Relaxed structures: I41/a SrMoO4(112) on P21/c La2SiO5(100)

1 cell of SrMoO4(112) on 1 of La2SiO5(100), with [11-1] along [001]; the film is strained by −0.7% and −1.6% in the plane and +1.2% along its normal. The learned potential PET-MAD placed the film on the substrate, for up to three pairs of terminations. DFT then relaxed up to 6 Å on each side of the interface, with the rest of the substrate held and the rest of the film rigid, and the same atoms of each slab alone.

The interface (24 La, 12 Mo, 108 O, 12 Si and 12 Sr atoms), relaxed in r2SCAN+rVV10:
168
Lattice="7.0117 0 0 0 7.5015 0 0 0 60.48" pbc="T T F"
O 5.381 4.184 7.812
La 3.077 4.416 7.831
La 6.583 6.833 7.829
O 1.875 7.061 7.81
O 6.694 1.685 7.862
O 3.188 2.057 7.852
Si 2.995 0.573 8.442
Si 6.502 3.172 8.447
O 0.812 4.177 8.479
O 4.316 7.069 8.479
O 2.751 0.82 10.085
O 6.256 2.931 10.09
O 3.131 4.634 10.082
O 6.638 6.611 10.081
La 0.793 4.695 10.965
La 4.298 6.557 10.964
La 0.518 1.007 11.208
La 4.025 2.742 11.212
O 5.261 0.927 12.093
O 1.755 2.817 12.095
O 5.526 4.762 12.163
O 2.02 6.491 12.162
O 0.614 0.531 13.675
O 4.12 3.22 13.675
Si 5.333 4.335 13.726
Si 1.827 6.917 13.726
O 3.093 0.281 14.304
O 6.598 3.47 14.304
La 5.428 1.155 14.521
La 1.922 2.596 14.521
O 1.589 5.646 14.681
O 5.095 5.607 14.681
O 0.286 1.856 16.312
O 3.792 1.895 16.312
La 6.964 4.905 16.471
La 3.458 6.347 16.471
O 2.288 4.032 16.689
O 5.793 7.221 16.689
Si 0.047 0.585 17.267
Si 3.553 3.166 17.267
O 4.766 4.281 17.318
O 1.26 6.971 17.318
O 6.862 0.994 18.843
O 3.356 2.757 18.843
O 0.116 4.699 18.899
O 3.622 6.553 18.899
La 4.862 4.686 19.792
La 1.357 6.566 19.792
La 4.567 0.935 19.994
La 1.062 2.816 19.994
O 2.303 0.948 20.887
O 5.808 2.802 20.887
O 2.568 4.744 20.943
O 6.074 6.508 20.943
O 4.664 0.531 22.469
O 1.158 3.22 22.469
Si 2.371 4.335 22.52
Si 5.877 6.917 22.52
O 0.131 0.281 23.098
O 3.637 3.47 23.098
La 2.466 1.155 23.315
La 5.972 2.596 23.315
O 2.132 5.607 23.475
O 5.638 5.646 23.475
O 0.83 1.895 25.105
O 4.335 1.856 25.105
La 4.002 4.905 25.265
La 0.496 6.347 25.265
O 6.337 4.032 25.483
O 2.831 7.221 25.483
Si 4.097 0.585 26.061
Si 0.591 3.166 26.061
O 1.804 4.281 26.112
O 5.31 6.971 26.112
O 3.902 0.979 27.643
O 0.392 2.763 27.636
O 4.162 4.709 27.677
O 0.652 6.548 27.684
La 1.881 4.713 28.591
La 5.378 6.541 28.601
La 1.622 0.921 28.711
La 5.137 2.869 28.828
O 6.329 0.97 29.611
O 2.832 2.813 29.597
O 6.623 4.742 29.767
O 3.234 6.269 29.98
O 1.671 0.448 31.056
O 5.193 3.351 31.377
Si 6.419 4.479 31.407
Si 2.93 6.936 31.467
O 4.083 0.526 31.895
La 6.466 0.872 31.929
La 2.892 2.732 31.92
O 0.69 3.663 32.003
O 6.173 5.91 32.137
O 2.713 5.909 32.693
O 1.377 1.408 33.448
O 5.374 1.631 34.103
O 3.156 3.321 34.31
Sr 1.134 4.883 34.467
Sr 4.538 6.637 34.453
O 5.719 4.451 34.674
Mo 4.758 3.021 35.011
O 0.06 7.149 35.032
Mo 1.15 1.053 35.154
O 2.784 0.585 35.665
O 0.555 2.612 35.769
O 3.335 5.181 36.24
O 4.723 2.623 36.727
O 0.4 5.304 37.172
O 5.167 7.023 37.37
O 0.763 0.644 37.637
Mo 3.307 4.867 37.991
Mo 6.769 6.701 38.024
Sr 3.312 1.07 38.099
Sr 6.835 3.022 38.108
O 2.312 3.432 38.27
O 4.89 4.544 38.733
O 2.623 6.265 38.846
O 5.411 1.463 39.507
O 6.775 6.377 39.789
O 2.486 1.576 40.422
O 0.245 3.333 40.582
O 2.873 4.385 41.05
Mo 5.382 1.112 41.253
Mo 1.836 2.973 41.29
Sr 5.359 4.859 41.271
Sr 1.858 6.728 41.269
O 4.344 7.204 41.498
O 6.975 0.756 41.959
O 4.737 2.51 42.123
O 0.442 5.214 42.754
O 1.806 2.627 43.036
O 4.528 5.326 43.669
O 2.287 7.083 43.829
O 4.916 0.634 44.297
Sr 0.39 1.108 44.518
Sr 3.901 2.977 44.516
Mo 0.413 4.863 44.5
Mo 3.878 6.724 44.537
O 6.387 3.453 44.745
O 2.006 4.506 45.205
O 6.78 6.261 45.37
O 2.485 1.463 46.001
O 3.849 6.377 46.283
O 6.571 1.576 46.916
O 4.335 3.315 47.078
O 6.95 4.393 47.596
Mo 2.436 1.117 47.736
Mo 5.921 2.965 47.795
Sr 2.449 4.884 47.773
Sr 5.935 6.706 47.796
O 1.405 7.208 47.986
O 4.009 0.713 48.452
O 1.833 2.547 48.588
O 4.52 5.126 49.279
O 5.902 2.528 49.518
O 1.656 5.337 50.183
O 6.387 7.187 50.327
O 1.947 0.766 50.91
Sr 4.374 1.004 50.922
Sr 1.037 3.089 50.886
Mo 4.497 4.778 51.039
Mo 0.964 6.763 51.038
O 3.479 3.336 51.391
O 6.097 4.372 51.628
O 3.948 6.221 51.864
O 0.762 6.452 52.694

The strained slab of I41/a SrMoO4(112) alone (12 Mo, 48 O and 12 Sr atoms), relaxed in r2SCAN+rVV10:
72
Lattice="7.0117 0 0 0 7.5015 0 0 0 33.6" pbc="T T F"
O 1.466 1.412 7.008
O 5.317 1.65 7.848
O 3.154 3.482 8.083
O 5.771 4.523 8.328
Mo 1.273 1.105 8.667
Mo 4.751 3.082 8.68
Sr 1.203 4.78 8.803
Sr 4.878 6.859 8.771
O 0.287 7.104 8.804
O 2.865 0.671 9.367
O 0.592 2.536 9.528
O 3.351 5.329 10.185
O 4.724 2.729 10.439
O 0.415 5.315 11.104
O 5.24 7.139 11.242
O 0.831 0.651 11.705
Sr 3.313 1.153 11.898
Sr 6.803 2.976 11.924
Mo 3.33 4.902 11.909
Mo 6.815 6.74 11.959
O 2.302 3.475 12.12
O 4.92 4.553 12.618
O 2.683 6.299 12.784
O 5.405 1.468 13.412
O 6.769 6.382 13.693
O 2.48 1.581 14.327
O 0.239 3.338 14.486
O 2.867 4.39 14.955
Mo 5.376 1.117 15.158
Mo 1.83 2.978 15.194
Sr 5.353 4.864 15.176
Sr 1.853 6.733 15.174
O 4.339 7.209 15.402
O 6.969 0.761 15.863
O 4.731 2.515 16.027
O 0.436 5.219 16.659
O 1.8 2.631 16.94
O 4.523 5.331 17.574
O 2.282 7.088 17.733
O 4.91 0.639 18.202
Sr 0.384 1.113 18.423
Sr 3.895 2.982 18.421
Mo 0.407 4.868 18.405
Mo 3.873 6.729 18.441
O 6.381 3.458 18.649
O 2 4.511 19.11
O 6.774 6.266 19.274
O 2.479 1.468 19.906
O 3.843 6.382 20.187
O 6.565 1.581 20.821
O 4.329 3.32 20.983
O 6.944 4.398 21.501
Mo 2.43 1.122 21.641
Mo 5.915 2.97 21.7
Sr 2.443 4.889 21.677
Sr 5.929 6.711 21.7
O 1.399 7.213 21.891
O 4.003 0.718 22.356
O 1.827 2.552 22.493
O 4.514 5.131 23.183
O 5.896 2.533 23.423
O 1.65 5.342 24.087
O 6.381 7.192 24.231
O 1.941 0.771 24.814
Sr 4.368 1.009 24.827
Sr 1.031 3.094 24.791
Mo 4.491 4.783 24.944
Mo 0.958 6.768 24.942
O 3.474 3.341 25.296
O 6.092 4.377 25.532
O 3.943 6.226 25.769
O 0.756 6.457 26.599
